Relaxed structures from a DFT study of a neutral P atom on Si's site in clean Si(111)-2×2 with adatoms

They can include metastable forms and reference structures, such as a clean host or a free molecule. Learned potentials proposed many of the starting structures, and made any amorphous part.

A slab (H12PSi122, net moment 1 μB), relaxed in r2SCAN+rVV10 with the first 36 atoms held:
135
Lattice="13.3149 0 0 6.6575 11.5311 0 0 0 27.5" pbc="T T F"
H 4.438 0 6
H 11.096 0 6
H 1.11 1.922 6
H 7.767 1.922 6
H 4.438 3.844 6
H 11.096 3.844 6
H 7.767 5.766 6
H 14.425 5.766 6
H 4.438 7.687 6
H 11.096 7.687 6
H 7.767 9.609 6
H 14.425 9.609 6
Si 4.438 0 7.49
Si 11.096 0 7.49
Si 1.11 1.922 7.49
Si 7.767 1.922 7.49
Si 4.438 3.844 7.49
Si 11.096 3.844 7.49
Si 7.767 5.766 7.49
Si 14.425 5.766 7.49
Si 4.438 7.687 7.49
Si 11.096 7.687 7.49
Si 7.767 9.609 7.49
Si 14.425 9.609 7.49
Si 0 0 8.275
Si 6.657 0 8.275
Si 3.329 1.922 8.275
Si 9.986 1.922 8.275
Si 6.658 3.844 8.275
Si 13.315 3.844 8.275
Si 3.329 5.766 8.275
Si 9.986 5.766 8.275
Si 6.657 7.687 8.275
Si 13.315 7.687 8.275
Si 9.986 9.609 8.275
Si 16.644 9.609 8.275
Si 0.005 0.007 10.621
Si 3.316 1.922 10.62
Si 9.986 1.922 10.634
Si 13.32 3.837 10.621
Si 6.661 3.852 10.621
Si 3.329 5.766 10.635
Si 9.978 5.767 10.621
Si 6.663 7.677 10.62
Si 13.321 7.698 10.62
Si 9.986 9.609 10.635
Si 16.635 9.608 10.621
Si 13.318 11.524 10.621
Si 2.218 0.001 11.427
Si 5.543 1.922 11.357
Si 12.208 1.922 11.424
Si 2.218 3.843 11.427
Si 8.875 3.846 11.424
Si 5.549 5.766 11.427
Si 12.207 5.77 11.357
Si 8.876 7.687 11.427
Si 15.534 7.688 11.427
Si 5.55 9.606 11.357
Si 12.206 9.61 11.427
Si 15.533 11.529 11.424
Si 5.539 1.922 13.685
Si 12.21 5.773 13.685
Si 5.552 9.602 13.685
Si 2.215 0.006 13.791
Si 12.214 1.922 13.786
Si 2.215 3.838 13.791
Si 8.872 3.851 13.785
Si 5.555 5.766 13.791
Si 8.873 7.681 13.791
Si 15.531 7.694 13.791
Si 12.213 9.61 13.791
Si 15.53 11.524 13.786
Si 4.454 0.028 14.533
Si 7.725 1.922 14.513
Si 4.455 3.816 14.533
Si 11.117 3.88 14.513
Si 14.392 5.766 14.533
Si 4.454 7.716 14.533
Si 11.112 7.659 14.533
Si 7.735 9.609 14.533
Si 17.774 11.495 14.513
Si 1.109 1.922 14.61
Si 7.767 5.766 14.61
Si 14.425 9.609 14.61
Si 4.48 0.069 16.89
Si 7.678 1.923 16.863
Si 4.481 3.775 16.89
Si 11.14 3.921 16.863
Si 14.344 5.764 16.89
Si 11.134 7.617 16.89
Si 17.791 7.759 16.89
Si 7.686 9.612 16.891
Si 17.797 11.455 16.863
Si 1.11 1.923 16.985
Si 7.766 5.767 16.985
Si 14.424 9.609 16.985
Si 9.986 1.922 17.176
Si 3.329 5.766 17.312
Si 9.986 9.609 17.312
Si 13.313 0.01 17.802
Si 3.323 1.922 17.802
Si 6.666 3.848 17.802
Si 13.314 3.835 17.802
Si 9.978 5.76 17.802
Si 6.66 7.684 17.802
Si 13.317 7.692 17.802
Si 16.635 9.616 17.802
Si 13.323 11.528 17.802
Si 9.984 1.925 19.46
Si 16.641 5.77 19.589
Si 9.983 9.614 19.589
Si 6.594 0.138 20.21
Si 3.47 1.925 20.203
Si 6.593 3.708 20.21
Si 13.226 3.968 20.21
Si 10.136 5.754 20.209
Si 13.242 7.566 20.203
Si 6.586 7.811 20.204
Si 16.793 9.627 20.21
Si 19.882 11.41 20.21
Si 8.972 0.168 20.628
Si 12.012 1.923 20.628
Si 8.971 3.68 20.628
Si 15.581 3.94 20.717
Si 5.441 5.76 20.717
Si 15.591 7.602 20.717
Si 8.934 7.777 20.717
Si 12.098 9.617 20.717
Si 8.922 11.44 20.717
Si 5.542 1.923 21.324
Si 12.207 5.771 21.325
Si 5.55 9.606 21.324
P 9.985 1.924 22.005
Si 16.642 5.767 21.995
Si 9.985 9.611 21.995

A slab (H12PSi122, net moment 1 μB), relaxed in r2SCAN+rVV10 with the first 36 atoms held:
135
Lattice="13.3149 0 0 6.6575 11.5311 0 0 0 27.5" pbc="T T F"
H 4.438 0 6
H 11.096 0 6
H 1.11 1.922 6
H 7.767 1.922 6
H 4.438 3.844 6
H 11.096 3.844 6
H 7.767 5.766 6
H 14.425 5.766 6
H 4.438 7.687 6
H 11.096 7.687 6
H 7.767 9.609 6
H 14.425 9.609 6
Si 4.438 0 7.49
Si 11.096 0 7.49
Si 1.11 1.922 7.49
Si 7.767 1.922 7.49
Si 4.438 3.844 7.49
Si 11.096 3.844 7.49
Si 7.767 5.766 7.49
Si 14.425 5.766 7.49
Si 4.438 7.687 7.49
Si 11.096 7.687 7.49
Si 7.767 9.609 7.49
Si 14.425 9.609 7.49
Si 0 0 8.275
Si 6.657 0 8.275
Si 3.329 1.922 8.275
Si 9.986 1.922 8.275
Si 6.658 3.844 8.275
Si 13.315 3.844 8.275
Si 3.329 5.766 8.275
Si 9.986 5.766 8.275
Si 6.657 7.687 8.275
Si 13.315 7.687 8.275
Si 9.986 9.609 8.275
Si 16.644 9.609 8.275
Si 0.004 0.007 10.621
Si 3.319 1.922 10.62
Si 9.987 1.921 10.634
Si 13.319 3.836 10.622
Si 6.661 3.851 10.621
Si 3.328 5.766 10.633
Si 9.978 5.766 10.621
Si 6.661 7.682 10.622
Si 13.32 7.696 10.62
Si 9.987 9.61 10.633
Si 16.636 9.609 10.621
Si 13.319 11.524 10.622
Si 2.218 0.001 11.425
Si 5.546 1.922 11.36
Si 12.207 1.921 11.425
Si 2.218 3.842 11.425
Si 8.876 3.844 11.423
Si 5.548 5.766 11.423
Si 12.206 5.767 11.36
Si 8.876 7.687 11.423
Si 15.534 7.689 11.425
Si 5.547 9.61 11.366
Si 12.207 9.609 11.425
Si 15.534 11.529 11.426
Si 5.546 1.921 13.689
Si 12.207 5.766 13.689
Si 18.861 9.613 13.699
Si 2.215 0.006 13.787
Si 12.214 1.92 13.788
Si 2.215 3.837 13.788
Si 8.874 3.848 13.783
Si 5.553 5.766 13.784
Si 8.873 7.684 13.784
Si 15.531 7.694 13.787
Si 12.213 9.609 13.788
Si 15.532 11.522 13.788
Si 4.454 0.027 14.529
Si 7.733 1.919 14.52
Si 4.455 3.815 14.528
Si 11.115 3.872 14.52
Si 14.393 5.766 14.528
Si 4.454 7.716 14.531
Si 11.112 7.659 14.528
Si 7.735 9.61 14.531
Si 17.768 11.506 14.541
Si 1.111 1.921 14.608
Si 7.766 5.767 14.594
Si 14.424 9.607 14.608
Si 4.48 0.069 16.884
Si 7.694 1.913 16.868
Si 4.476 3.776 16.885
Si 11.14 3.903 16.868
Si 14.344 5.764 16.884
Si 11.136 7.621 16.885
Si 17.79 7.76 16.887
Si 7.686 9.614 16.887
Si 17.787 11.473 16.896
Si 1.113 1.921 16.983
Si 7.763 5.773 16.963
Si 14.424 9.606 16.983
Si 9.98 1.934 17.33
Si 16.642 5.767 17.307
Si 9.985 9.611 17.307
Si 13.317 0.01 17.803
Si 3.326 1.921 17.8
Si 6.673 3.848 17.766
Si 13.32 3.836 17.794
Si 9.975 5.755 17.766
Si 6.659 7.684 17.794
Si 13.317 7.689 17.8
Si 16.634 9.612 17.803
Si 13.319 11.523 17.794
Si 9.978 1.936 19.602
Si 3.346 5.76 19.584
Si 9.982 9.591 19.584
Si 6.596 0.115 20.191
Si 3.495 1.931 20.202
Si 6.617 3.707 20.155
Si 13.246 3.955 20.191
Si 10.124 5.732 20.155
Si 13.224 7.548 20.202
Si 6.583 7.817 20.195
Si 16.779 9.636 20.201
Si 19.882 11.427 20.201
Si 8.929 0.138 20.745
Si 12.06 1.945 20.745
P 8.956 3.706 20.692
Si 2.279 3.938 20.715
Si 5.459 5.76 20.711
Si 15.591 7.592 20.713
Si 8.926 7.761 20.711
Si 12.093 9.605 20.715
Si 8.931 11.434 20.713
Si 5.589 1.925 21.31
Si 12.182 5.731 21.31
Si 18.859 9.615 21.312
Si 3.336 5.762 21.994
Si 9.985 9.601 21.994
Si 9.981 1.931 22.168

A slab (H12PSi122, net moment 1 μB), relaxed in r2SCAN+rVV10 with the first 36 atoms held:
135
Lattice="13.3149 0 0 6.6575 11.5311 0 0 0 27.5" pbc="T T F"
H 4.438 0 6
H 11.096 0 6
H 1.11 1.922 6
H 7.767 1.922 6
H 4.438 3.844 6
H 11.096 3.844 6
H 7.767 5.766 6
H 14.425 5.766 6
H 4.438 7.687 6
H 11.096 7.687 6
H 7.767 9.609 6
H 14.425 9.609 6
Si 4.438 0 7.49
Si 11.096 0 7.49
Si 1.11 1.922 7.49
Si 7.767 1.922 7.49
Si 4.438 3.844 7.49
Si 11.096 3.844 7.49
Si 7.767 5.766 7.49
Si 14.425 5.766 7.49
Si 4.438 7.687 7.49
Si 11.096 7.687 7.49
Si 7.767 9.609 7.49
Si 14.425 9.609 7.49
Si 0 0 8.275
Si 6.657 0 8.275
Si 3.329 1.922 8.275
Si 9.986 1.922 8.275
Si 6.658 3.844 8.275
Si 13.315 3.844 8.275
Si 3.329 5.766 8.275
Si 9.986 5.766 8.275
Si 6.657 7.687 8.275
Si 13.315 7.687 8.275
Si 9.986 9.609 8.275
Si 16.644 9.609 8.275
Si 13.318 0.008 10.62
Si 3.319 1.923 10.621
Si 9.987 1.922 10.634
Si 13.318 3.837 10.621
Si 6.662 3.853 10.621
Si 3.328 5.767 10.634
Si 9.978 5.767 10.62
Si 6.662 7.681 10.621
Si 13.32 7.694 10.621
Si 9.986 9.609 10.634
Si 16.636 9.608 10.621
Si 13.32 11.522 10.62
Si 2.217 0.001 11.423
Si 5.548 1.921 11.356
Si 12.207 1.923 11.427
Si 8.877 3.846 11.422
Si 15.531 3.844 11.425
Si 5.549 5.768 11.425
Si 12.204 5.766 11.363
Si 8.875 7.686 11.427
Si 15.533 7.689 11.429
Si 5.548 9.611 11.363
Si 12.207 9.607 11.423
Si 15.535 11.528 11.423
Si 5.547 1.923 13.684
Si 12.206 5.766 13.694
Si 5.547 9.608 13.694
Si 2.211 0.005 13.784
Si 12.213 1.922 13.791
Si 15.527 3.842 13.786
Si 8.876 3.853 13.784
Si 5.553 5.77 13.786
Si 8.872 7.68 13.791
Si 15.531 7.692 13.792
Si 12.214 9.605 13.785
Si 15.534 11.522 13.784
Si 4.453 0.025 14.511
Si 7.738 1.922 14.511
Si 4.454 3.817 14.515
Si 11.113 3.872 14.533
Si 14.388 5.767 14.538
Si 11.111 7.658 14.533
Si 17.77 7.72 14.538
Si 7.734 9.608 14.533
Si 17.771 11.503 14.533
Si 1.112 1.923 14.607
Si 7.765 5.764 14.607
Si 14.425 9.609 14.607
Si 4.468 0.062 16.862
Si 7.698 1.926 16.861
Si 4.466 3.795 16.86
Si 11.143 3.913 16.89
Si 14.353 5.768 16.889
Si 11.139 7.617 16.891
Si 17.787 7.75 16.889
Si 7.684 9.603 16.89
Si 17.793 11.458 16.89
Si 14.418 1.924 16.982
Si 7.768 5.773 16.982
Si 14.43 9.599 16.982
Si 9.992 1.922 17.305
Si 16.641 5.77 17.341
Si 9.983 9.604 17.308
Si 6.657 0 17.745
Si 0.006 0.005 17.799
Si 3.33 1.927 17.759
Si 6.653 3.845 17.758
Si 13.324 3.841 17.809
Si 9.979 5.762 17.799
Si 6.655 7.679 17.809
Si 13.318 7.692 17.81
Si 16.638 9.609 17.81
Si 9.993 1.921 19.585
Si 16.642 5.769 19.613
Si 9.983 9.603 19.587
Si 6.595 0.107 20.138
Si 3.44 1.946 20.151
Si 6.58 3.759 20.151
Si 13.283 3.963 20.21
Si 10.125 5.758 20.202
Si 13.27 7.572 20.211
Si 6.57 7.774 20.21
Si 16.766 9.59 20.211
Si 6.595 11.407 20.202
Si 8.938 0.105 20.725
Si 12.105 1.928 20.704
Si 8.925 3.729 20.724
Si 8.922 7.777 20.706
Si 12.084 9.609 20.727
Si 8.952 11.431 20.727
Si 2.313 3.983 20.778
Si 5.38 5.754 20.778
Si 15.61 7.555 20.764
P 5.547 1.924 21.043
Si 12.213 5.763 21.308
Si 5.546 9.602 21.308
Si 9.992 1.921 22.003
Si 9.983 9.603 22.006
Si 16.643 5.767 22.2

A slab (H12PSi122, net moment 1 μB), relaxed in r2SCAN+rVV10 with the first 36 atoms held:
135
Lattice="13.3149 0 0 6.6575 11.5311 0 0 0 27.5" pbc="T T F"
H 4.438 0 6
H 11.096 0 6
H 1.11 1.922 6
H 7.767 1.922 6
H 4.438 3.844 6
H 11.096 3.844 6
H 7.767 5.766 6
H 14.425 5.766 6
H 4.438 7.687 6
H 11.096 7.687 6
H 7.767 9.609 6
H 14.425 9.609 6
Si 4.438 0 7.49
Si 11.096 0 7.49
Si 1.11 1.922 7.49
Si 7.767 1.922 7.49
Si 4.438 3.844 7.49
Si 11.096 3.844 7.49
Si 7.767 5.766 7.49
Si 14.425 5.766 7.49
Si 4.438 7.687 7.49
Si 11.096 7.687 7.49
Si 7.767 9.609 7.49
Si 14.425 9.609 7.49
Si 0 0 8.275
Si 6.657 0 8.275
Si 3.329 1.922 8.275
Si 9.986 1.922 8.275
Si 6.658 3.844 8.275
Si 13.315 3.844 8.275
Si 3.329 5.766 8.275
Si 9.986 5.766 8.275
Si 6.657 7.687 8.275
Si 13.315 7.687 8.275
Si 9.986 9.609 8.275
Si 16.644 9.609 8.275
Si 0.004 0.007 10.621
Si 3.321 1.922 10.622
Si 9.986 1.922 10.633
Si 13.319 3.837 10.621
Si 6.661 3.852 10.621
Si 3.329 5.766 10.633
Si 9.978 5.766 10.621
Si 6.661 7.681 10.622
Si 13.319 7.695 10.622
Si 9.986 9.609 10.633
Si 16.635 9.609 10.621
Si 13.319 11.524 10.621
Si 2.219 0.001 11.424
Si 5.548 1.922 11.364
Si 12.207 1.922 11.423
Si 2.219 3.843 11.425
Si 8.876 3.845 11.422
Si 5.549 5.766 11.425
Si 12.205 5.765 11.364
Si 8.876 7.687 11.425
Si 15.533 7.688 11.424
Si 5.547 9.61 11.364
Si 12.206 9.609 11.425
Si 15.533 11.53 11.423
Si 5.551 1.922 13.695
Si 12.204 5.763 13.695
Si 18.861 9.612 13.695
Si 2.216 0.007 13.786
Si 12.214 1.922 13.783
Si 2.216 3.838 13.786
Si 8.872 3.851 13.783
Si 5.555 5.767 13.787
Si 8.872 7.682 13.786
Si 15.53 7.693 13.786
Si 12.212 9.609 13.786
Si 15.53 11.524 13.783
Si 4.455 0.028 14.53
Si 7.74 1.922 14.527
Si 4.455 3.816 14.529
Si 11.109 3.867 14.527
Si 14.392 5.765 14.53
Si 4.454 7.716 14.53
Si 11.111 7.659 14.529
Si 7.735 9.61 14.53
Si 17.767 11.508 14.527
Si 1.11 1.922 14.604
Si 7.767 5.766 14.604
Si 14.424 9.609 14.604
Si 4.479 0.07 16.885
Si 7.694 1.922 16.879
Si 4.479 3.775 16.884
Si 11.132 3.908 16.879
Si 14.344 5.765 16.885
Si 11.135 7.618 16.884
Si 17.792 7.758 16.885
Si 7.687 9.611 16.885
Si 17.79 11.468 16.879
Si 1.111 1.922 16.976
Si 7.766 5.768 16.976
Si 14.423 9.608 16.976
Si 9.986 1.922 17.337
Si 3.329 5.766 17.306
Si 9.986 9.609 17.305
Si 13.317 0.01 17.791
Si 3.322 1.922 17.796
Si 13.316 3.835 17.791
Si 6.664 3.85 17.791
Si 9.977 5.763 17.791
Si 6.66 7.683 17.796
Si 13.318 7.693 17.796
Si 16.635 9.613 17.791
Si 13.322 11.525 17.791
P 9.985 1.924 19.579
Si 16.642 5.769 19.581
Si 9.984 9.612 19.581
Si 6.608 0.142 20.187
Si 3.472 1.924 20.198
Si 6.607 3.704 20.186
Si 13.217 3.958 20.186
Si 10.133 5.74 20.186
Si 13.241 7.564 20.197
Si 6.585 7.812 20.198
Si 16.79 9.639 20.186
Si 19.873 11.419 20.186
Si 8.978 0.177 20.74
Si 12.001 1.923 20.74
Si 8.977 3.669 20.74
Si 15.574 3.937 20.705
Si 5.447 5.755 20.705
Si 15.593 7.609 20.705
Si 8.936 7.77 20.705
Si 12.104 9.621 20.705
Si 8.916 11.441 20.705
Si 5.553 1.922 21.305
Si 12.203 5.762 21.305
Si 18.86 9.614 21.305
Si 16.643 5.767 21.987
Si 9.986 9.611 21.987
Si 9.985 1.924 22.21

A slab (H12PSi122, net moment 1 μB), relaxed in r2SCAN+rVV10 with the first 36 atoms held:
135
Lattice="13.3149 0 0 6.6575 11.5311 0 0 0 27.5" pbc="T T F"
H 4.438 0 6
H 11.096 0 6
H 1.11 1.922 6
H 7.767 1.922 6
H 4.438 3.844 6
H 11.096 3.844 6
H 7.767 5.766 6
H 14.425 5.766 6
H 4.438 7.687 6
H 11.096 7.687 6
H 7.767 9.609 6
H 14.425 9.609 6
Si 4.438 0 7.49
Si 11.096 0 7.49
Si 1.11 1.922 7.49
Si 7.767 1.922 7.49
Si 4.438 3.844 7.49
Si 11.096 3.844 7.49
Si 7.767 5.766 7.49
Si 14.425 5.766 7.49
Si 4.438 7.687 7.49
Si 11.096 7.687 7.49
Si 7.767 9.609 7.49
Si 14.425 9.609 7.49
Si 0 0 8.275
Si 6.657 0 8.275
Si 3.329 1.922 8.275
Si 9.986 1.922 8.275
Si 6.658 3.844 8.275
Si 13.315 3.844 8.275
Si 3.329 5.766 8.275
Si 9.986 5.766 8.275
Si 6.657 7.687 8.275
Si 13.315 7.687 8.275
Si 9.986 9.609 8.275
Si 16.644 9.609 8.275
Si 13.318 0.008 10.62
Si 3.319 1.923 10.621
Si 9.987 1.922 10.634
Si 13.32 3.836 10.622
Si 6.662 3.852 10.62
Si 3.328 5.766 10.634
Si 9.978 5.766 10.621
Si 6.661 7.681 10.621
Si 13.319 7.694 10.62
Si 9.986 9.609 10.634
Si 16.634 9.61 10.622
Si 13.32 11.524 10.621
Si 2.217 0.002 11.422
Si 8.875 0 11.428
Si 5.548 1.922 11.357
Si 12.207 1.922 11.426
Si 2.219 3.843 11.428
Si 8.876 3.845 11.423
Si 5.549 5.766 11.423
Si 12.205 5.766 11.362
Si 8.875 7.685 11.427
Si 15.533 7.689 11.425
Si 5.547 9.61 11.361
Si 12.208 9.609 11.423
Si 5.547 1.922 13.686
Si 12.205 5.765 13.691
Si 5.547 9.609 13.691
Si 2.214 0.008 13.783
Si 12.212 1.921 13.788
Si 2.216 3.839 13.793
Si 8.876 3.849 13.784
Si 5.553 5.768 13.785
Si 8.873 7.682 13.79
Si 15.529 7.693 13.787
Si 12.215 9.608 13.783
Si 15.531 11.526 13.792
Si 4.453 0.026 14.518
Si 7.731 1.927 14.526
Si 4.461 3.815 14.527
Si 11.114 3.871 14.53
Si 14.39 5.766 14.532
Si 11.114 7.66 14.528
Si 17.768 7.717 14.529
Si 7.734 9.612 14.527
Si 17.771 11.502 14.532
Si 1.109 1.922 14.608
Si 7.765 5.761 14.6
Si 14.425 9.608 14.608
Si 4.478 0.067 16.869
Si 7.701 1.91 16.881
Si 4.462 3.781 16.883
Si 11.137 3.906 16.883
Si 14.342 5.765 16.885
Si 11.143 7.623 16.882
Si 17.787 7.754 16.882
Si 7.688 9.617 16.881
Si 17.794 11.458 16.885
Si 14.419 1.924 16.982
Si 7.777 5.782 16.975
Si 14.43 9.605 16.981
Si 9.994 1.916 17.31
Si 16.635 5.77 17.31
Si 9.987 9.61 17.301
Si 13.318 0.008 17.805
Si 3.321 1.915 17.782
Si 13.317 3.838 17.805
Si 6.664 3.855 17.758
Si 9.986 5.768 17.785
Si 6.66 7.689 17.783
Si 13.322 7.694 17.805
Si 16.639 9.608 17.806
Si 13.313 11.52 17.78
Si 9.969 1.911 19.584
Si 3.331 5.745 19.584
Si 9.998 9.626 19.579
P 6.618 3.776 20.107
Si 6.61 0.131 20.168
Si 3.47 1.946 20.171
Si 13.24 3.958 20.205
Si 10.111 5.776 20.179
Si 13.26 7.558 20.208
Si 6.607 7.798 20.176
Si 16.786 9.6 20.207
Si 19.889 11.416 20.208
Si 8.938 0.092 20.723
Si 12.052 1.936 20.734
Si 8.922 3.741 20.688
Si 15.588 3.94 20.721
Si 5.438 5.751 20.69
Si 15.627 7.561 20.735
Si 8.944 7.799 20.702
Si 12.104 9.623 20.712
Si 8.942 11.45 20.712
Si 5.594 1.995 21.241
Si 12.189 5.756 21.307
Si 5.554 9.586 21.308
Si 9.994 9.623 21.991
Si 9.93 1.913 22.08
Si 3.351 5.71 22.082

A slab (H12PSi122, net moment 1 μB), relaxed in r2SCAN+rVV10 with the first 36 atoms held:
135
Lattice="13.3149 0 0 6.6575 11.5311 0 0 0 27.5" pbc="T T F"
H 4.438 0 6
H 11.096 0 6
H 1.11 1.922 6
H 7.767 1.922 6
H 4.438 3.844 6
H 11.096 3.844 6
H 7.767 5.766 6
H 14.425 5.766 6
H 4.438 7.687 6
H 11.096 7.687 6
H 7.767 9.609 6
H 14.425 9.609 6
Si 4.438 0 7.49
Si 11.096 0 7.49
Si 1.11 1.922 7.49
Si 7.767 1.922 7.49
Si 4.438 3.844 7.49
Si 11.096 3.844 7.49
Si 7.767 5.766 7.49
Si 14.425 5.766 7.49
Si 4.438 7.687 7.49
Si 11.096 7.687 7.49
Si 7.767 9.609 7.49
Si 14.425 9.609 7.49
Si 0 0 8.275
Si 6.657 0 8.275
Si 3.329 1.922 8.275
Si 9.986 1.922 8.275
Si 6.658 3.844 8.275
Si 13.315 3.844 8.275
Si 3.329 5.766 8.275
Si 9.986 5.766 8.275
Si 6.657 7.687 8.275
Si 13.315 7.687 8.275
Si 9.986 9.609 8.275
Si 16.644 9.609 8.275
Si 0.006 0.007 10.621
Si 3.322 1.922 10.623
Si 9.986 1.922 10.632
Si 13.32 3.837 10.621
Si 6.66 3.852 10.621
Si 3.329 5.766 10.633
Si 9.977 5.767 10.621
Si 6.66 7.683 10.623
Si 13.318 7.693 10.623
Si 9.986 9.609 10.633
Si 16.635 9.608 10.621
Si 13.318 11.523 10.621
Si 2.22 0.002 11.425
Si 5.551 1.922 11.366
Si 12.208 1.922 11.419
Si 2.22 3.842 11.425
Si 8.875 3.846 11.419
Si 5.549 5.767 11.425
Si 12.203 5.763 11.366
Si 8.875 7.687 11.425
Si 15.532 7.688 11.425
Si 12.206 9.608 11.425
Si 18.861 9.613 11.367
Si 15.533 11.529 11.419
Si 5.55 1.922 13.699
Si 12.204 5.764 13.699
Si 18.862 9.611 13.7
Si 2.217 0.007 13.786
Si 12.219 1.922 13.779
Si 2.217 3.837 13.787
Si 8.87 3.856 13.779
Si 5.555 5.767 13.787
Si 8.872 7.682 13.787
Si 15.529 7.693 13.786
Si 12.212 9.608 13.787
Si 15.527 11.519 13.779
Si 4.456 0.027 14.531
Si 7.747 1.922 14.521
Si 4.456 3.817 14.531
Si 11.106 3.861 14.521
Si 14.393 5.764 14.531
Si 11.11 7.659 14.531
Si 17.767 7.716 14.531
Si 7.735 9.611 14.531
Si 17.763 11.514 14.521
Si 1.113 1.922 14.607
Si 7.765 5.768 14.607
Si 14.423 9.606 14.607
Si 4.491 0.074 16.884
Si 7.714 1.922 16.873
Si 4.492 3.771 16.883
Si 11.122 3.89 16.873
Si 14.334 5.756 16.884
Si 11.132 7.605 16.883
Si 17.79 7.771 16.884
Si 7.677 9.62 16.884
Si 17.779 11.486 16.873
Si 1.115 1.922 16.979
Si 7.764 5.771 16.979
Si 14.421 9.604 16.979
P 9.986 1.922 17.325
Si 3.329 5.766 17.31
Si 9.986 9.609 17.31
Si 13.31 0.024 17.812
Si 3.328 1.922 17.801
Si 13.31 3.82 17.812
Si 6.68 3.852 17.812
Si 9.968 5.75 17.812
Si 6.658 7.687 17.801
Si 13.315 7.688 17.801
Si 16.625 9.626 17.812
Si 13.338 11.524 17.812
Si 9.985 1.924 19.555
Si 16.642 5.769 19.583
Si 9.984 9.613 19.583
Si 6.607 0.127 20.208
Si 3.475 1.924 20.203
Si 6.606 3.718 20.208
Si 13.23 3.951 20.208
Si 10.121 5.748 20.208
Si 13.24 7.561 20.203
Si 6.584 7.815 20.203
Si 16.778 9.631 20.208
Si 19.886 11.426 20.208
Si 8.96 0.145 20.708
Si 12.038 1.923 20.708
Si 8.958 3.702 20.707
Si 15.582 3.939 20.705
Si 5.441 5.761 20.705
Si 15.59 7.601 20.706
Si 8.934 7.778 20.705
Si 12.099 9.616 20.705
Si 8.923 11.439 20.706
Si 5.554 1.922 21.305
Si 12.202 5.761 21.305
Si 18.859 9.615 21.305
Si 16.643 5.767 21.983
Si 9.985 9.61 21.983
Si 9.985 1.924 22.13

A slab (H12PSi122, net moment 1 μB), relaxed in r2SCAN+rVV10 with the first 36 atoms held:
135
Lattice="13.3149 0 0 6.6575 11.5311 0 0 0 27.5" pbc="T T F"
H 4.438 0 6
H 11.096 0 6
H 1.11 1.922 6
H 7.767 1.922 6
H 4.438 3.844 6
H 11.096 3.844 6
H 7.767 5.766 6
H 14.425 5.766 6
H 4.438 7.687 6
H 11.096 7.687 6
H 7.767 9.609 6
H 14.425 9.609 6
Si 4.438 0 7.49
Si 11.096 0 7.49
Si 1.11 1.922 7.49
Si 7.767 1.922 7.49
Si 4.438 3.844 7.49
Si 11.096 3.844 7.49
Si 7.767 5.766 7.49
Si 14.425 5.766 7.49
Si 4.438 7.687 7.49
Si 11.096 7.687 7.49
Si 7.767 9.609 7.49
Si 14.425 9.609 7.49
Si 0 0 8.275
Si 6.657 0 8.275
Si 3.329 1.922 8.275
Si 9.986 1.922 8.275
Si 6.658 3.844 8.275
Si 13.315 3.844 8.275
Si 3.329 5.766 8.275
Si 9.986 5.766 8.275
Si 6.657 7.687 8.275
Si 13.315 7.687 8.275
Si 9.986 9.609 8.275
Si 16.644 9.609 8.275
Si 13.318 0.008 10.621
Si 3.317 1.921 10.62
Si 9.988 1.921 10.633
Si 13.321 3.836 10.623
Si 6.662 3.851 10.619
Si 9.979 5.766 10.621
Si 16.642 5.767 10.633
Si 6.662 7.682 10.62
Si 13.32 7.696 10.62
Si 9.985 9.607 10.635
Si 16.633 9.613 10.624
Si 13.32 11.522 10.62
Si 2.217 -0.001 11.426
Si 8.874 0.004 11.432
Si 5.546 1.92 11.351
Si 12.208 1.922 11.428
Si 2.222 3.843 11.43
Si 8.878 3.844 11.419
Si 5.548 5.767 11.417
Si 12.207 5.767 11.361
Si 8.874 7.683 11.429
Si 15.533 7.691 11.426
Si 5.547 9.61 11.362
Si 12.206 9.608 11.425
Si 5.544 1.913 13.677
Si 12.207 5.765 13.689
Si 18.861 9.613 13.691
Si 2.213 0.004 13.787
Si 12.212 1.922 13.79
Si 2.215 3.837 13.796
Si 8.882 3.848 13.779
Si 5.552 5.773 13.777
Si 8.873 7.681 13.794
Si 15.529 7.697 13.788
Si 12.212 9.607 13.787
Si 15.531 11.528 13.799
Si 4.452 0.024 14.526
Si 7.723 1.935 14.521
Si 4.47 3.814 14.514
Si 11.118 3.875 14.533
Si 14.393 5.768 14.531
Si 11.113 7.656 14.532
Si 17.768 7.719 14.529
Si 7.731 9.607 14.533
Si 17.771 11.503 14.537
Si 1.11 1.919 14.61
Si 7.762 5.753 14.591
Si 14.422 9.612 14.612
Si 4.478 0.059 16.878
Si 7.69 1.93 16.873
Si 4.495 3.771 16.87
Si 11.141 3.908 16.882
Si 14.353 5.758 16.884
Si 11.122 7.606 16.886
Si 17.788 7.77 16.883
Si 7.683 9.599 16.887
Si 17.78 11.478 16.885
Si 1.118 1.926 16.981
Si 7.762 5.751 16.967
Si 14.423 9.624 16.983
Si 9.984 1.942 17.347
Si 3.346 5.771 17.308
Si 9.982 9.602 17.31
P 6.662 3.845 17.748
Si 6.646 0.008 17.816
Si 13.316 0.006 17.812
Si 3.34 1.912 17.802
Si 13.322 3.837 17.811
Si 9.975 5.744 17.817
Si 6.646 7.666 17.807
Si 13.318 7.694 17.802
Si 16.634 9.619 17.812
Si 9.989 1.916 19.612
Si 16.628 5.773 19.578
Si 9.985 9.614 19.584
Si 6.617 0.118 20.208
Si 3.465 1.925 20.195
Si 6.612 3.718 20.173
Si 13.226 3.945 20.21
Si 10.114 5.748 20.212
Si 13.239 7.563 20.205
Si 6.589 7.814 20.205
Si 16.776 9.636 20.211
Si 19.884 11.432 20.211
Si 8.947 3.72 20.733
Si 15.578 3.937 20.707
Si 5.438 5.762 20.676
Si 15.594 7.604 20.701
Si 8.938 7.78 20.708
Si 12.096 9.616 20.71
Si 8.921 11.437 20.708
Si 8.951 0.129 20.759
Si 12.051 1.923 20.759
Si 5.562 1.942 21.253
Si 12.199 5.76 21.302
Si 18.861 9.613 21.301
Si 3.341 5.75 21.977
Si 9.985 9.614 21.99
Si 9.962 1.929 22.168
